Relaxed surfaces of Mg4Ga2N (I41/amd)

Miller indices refer to the conventional cell with roughly a = 4.3 Å, c = 25.4 Å. A slab's termination, or an adsorbate's site, needn't be the most stable one. Unless it was free, the lattice is the bulk crystal's, which may come from another functional.

A (100) slab (20 Ga, 40 Mg and 10 N atoms), relaxed in r2SCAN:
70
Lattice="4.2252 0 0 0 25.2789 0 0 0 22.7704" pbc="T T F"
Mg 3.169 5.309 6.913
Mg 1.056 19.97 6.913
Ga 1.056 7.206 7.083
Mg 3.169 9.515 7.122
Mg 1.056 15.764 7.122
Ga 3.169 18.073 7.083
Mg 3.169 1.156 7.237
N 3.169 3.229 7.188
Ga 1.056 11.854 7.155
Ga 3.169 13.424 7.155
N 1.056 22.049 7.188
Mg 1.056 24.123 7.237
Mg 1.056 3.223 7.261
Mg 3.169 22.056 7.261
Ga 1.056 5.518 9.249
Mg 3.169 7.383 9.176
Mg 1.056 17.896 9.176
Ga 3.169 19.761 9.249
Ga 1.056 0.882 9.268
Mg 3.169 3.385 9.283
Mg 1.056 9.525 9.259
N 3.169 9.479 9.26
Mg 3.169 11.575 9.339
Mg 1.056 13.703 9.339
N 1.056 15.8 9.26
Mg 3.169 15.754 9.259
Mg 1.056 21.894 9.283
Ga 3.169 24.397 9.268
Mg 3.169 1.106 11.385
Mg 1.056 3.164 11.385
N 3.169 3.212 11.385
Mg 3.169 5.342 11.385
Ga 1.056 7.204 11.385
Mg 3.169 9.354 11.385
Ga 1.056 11.734 11.385
Ga 3.169 13.545 11.385
Mg 1.056 15.924 11.385
Ga 3.169 18.075 11.385
Mg 1.056 19.937 11.385
N 1.056 22.067 11.385
Mg 3.169 22.115 11.385
Mg 1.056 24.173 11.385
Mg 3.169 11.575 13.431
Mg 1.056 13.703 13.431
Ga 1.056 0.882 13.502
Mg 3.169 3.385 13.487
Ga 1.056 5.518 13.522
Mg 1.056 9.525 13.511
N 3.169 9.479 13.51
N 1.056 15.8 13.51
Mg 3.169 15.754 13.511
Ga 3.169 19.761 13.522
Mg 1.056 21.894 13.487
Ga 3.169 24.397 13.502
Mg 3.169 7.383 13.594
Mg 1.056 17.896 13.594
Mg 3.169 1.156 15.533
Mg 1.056 3.223 15.509
Mg 3.169 22.056 15.509
Mg 1.056 24.123 15.533
N 3.169 3.229 15.582
Mg 3.169 9.515 15.648
Ga 1.056 11.854 15.615
Ga 3.169 13.424 15.615
Mg 1.056 15.764 15.648
N 1.056 22.049 15.582
Ga 1.056 7.206 15.687
Ga 3.169 18.073 15.687
Mg 3.169 5.309 15.857
Mg 1.056 19.97 15.857

A (103) slab (12 Ga, 24 Mg and 6 N atoms), relaxed in r2SCAN:
42
Lattice="4.2252 0 0 -2.1126 14.1394 0 0 0 26.5322" pbc="T T F"
Mg 1.056 4.292 7.423
Mg 1.056 0.919 8.193
Ga 3.169 5.889 8.232
Mg 1.056 7.536 8.831
N 1.056 2.857 9.001
Mg 3.169 2.866 9.129
Ga -1.056 12.524 9.217
Mg -1.056 9.548 9.702
Ga 1.056 13.992 9.751
N 1.056 9.313 9.876
Mg 1.056 4.689 10.151
Mg 1.056 11.249 10.636
Ga 3.169 6.369 10.843
Mg 1.056 1.804 10.932
Mg 1.056 8.38 11.715
Mg -1.056 13.139 11.948
Ga 3.169 3.888 11.974
N 1.056 0.894 12.839
Mg 3.169 0.845 12.855
Mg 1.056 5.66 12.856
Ga -1.056 10.543 12.89
Ga 1.056 12.054 13.643
Mg 1.056 2.797 13.676
Mg -1.056 7.613 13.677
N 1.056 7.563 13.694
Ga 3.169 4.57 14.558
Mg 1.056 9.458 14.584
Mg 1.056 0.078 14.817
Mg 1.056 6.654 15.6
Ga 3.169 2.089 15.69
Mg -1.056 11.349 15.896
Mg 1.056 3.769 16.381
N -1.056 13.284 16.656
Ga -1.056 8.605 16.782
Mg 1.056 13.049 16.831
Ga 1.056 10.074 17.315
Mg 3.169 5.591 17.403
N 1.056 5.601 17.531
Mg 1.056 0.922 17.702
Ga 3.169 2.569 18.3
Mg 1.056 7.538 18.34
Mg 1.056 4.166 19.11

A (112) slab (16 Ga, 32 Mg and 8 N atoms), relaxed in r2SCAN with the first 24 atoms held:
56
Lattice="5.9753 0 0 0 12.9878 0 0 0 25.9179" pbc="T T F"
Ga 5.228 5.781 10.975
Mg 2.241 5.972 11.02
Ga 3.735 12.275 10.975
Mg 0.747 12.466 11.02
N 0.747 1.529 11.505
N 2.241 8.023 11.505
Mg 0.747 3.58 11.99
Ga 3.735 3.771 12.035
Mg 2.241 10.073 11.99
Ga 5.228 10.265 12.035
Mg 2.241 1.117 12.943
Mg 0.747 7.611 12.943
Mg 5.228 1.253 12.975
Mg 3.735 7.747 12.975
Ga 2.241 5.093 13.883
Mg 5.228 5.285 13.928
Ga 0.747 11.587 13.883
Mg 3.735 11.778 13.928
N 3.735 0.841 14.413
N 5.228 7.335 14.413
Mg 3.735 2.892 14.897
Ga 0.747 3.083 14.943
Mg 5.228 9.386 14.897
Ga 2.241 9.577 14.943
Mg 5.66 2.463 7.657
Mg 3.303 8.957 7.657
Mg 3.701 0.276 8.035
Ga 2.338 6.438 8.03
Mg 5.262 6.77 8.035
Ga 0.65 12.932 8.03
N 3.873 2.225 8.672
N 5.09 8.719 8.672
Mg 3.715 4.243 8.951
Ga 0.781 4.631 8.996
Mg 5.248 10.736 8.951
Ga 2.206 11.125 8.996
Mg 2.063 1.991 9.795
Mg 0.925 8.485 9.795
Mg 5.001 1.741 10.299
Mg 3.962 8.235 10.299
Mg 2.013 0.629 15.619
Mg 0.975 7.123 15.619
Mg 5.05 0.379 16.123
Mg 3.913 6.873 16.123
Ga 5.194 4.233 16.922
Ga 3.769 10.727 16.922
Mg 2.26 4.621 16.967
Mg 0.727 11.115 16.967
N 0.885 0.145 17.246
N 2.102 6.639 17.246
Mg 0.713 2.094 17.883
Ga 3.637 2.426 17.888
Mg 2.275 8.588 17.883
Ga 5.326 8.92 17.888
Mg 0.315 6.401 18.26
Mg 2.673 12.895 18.26
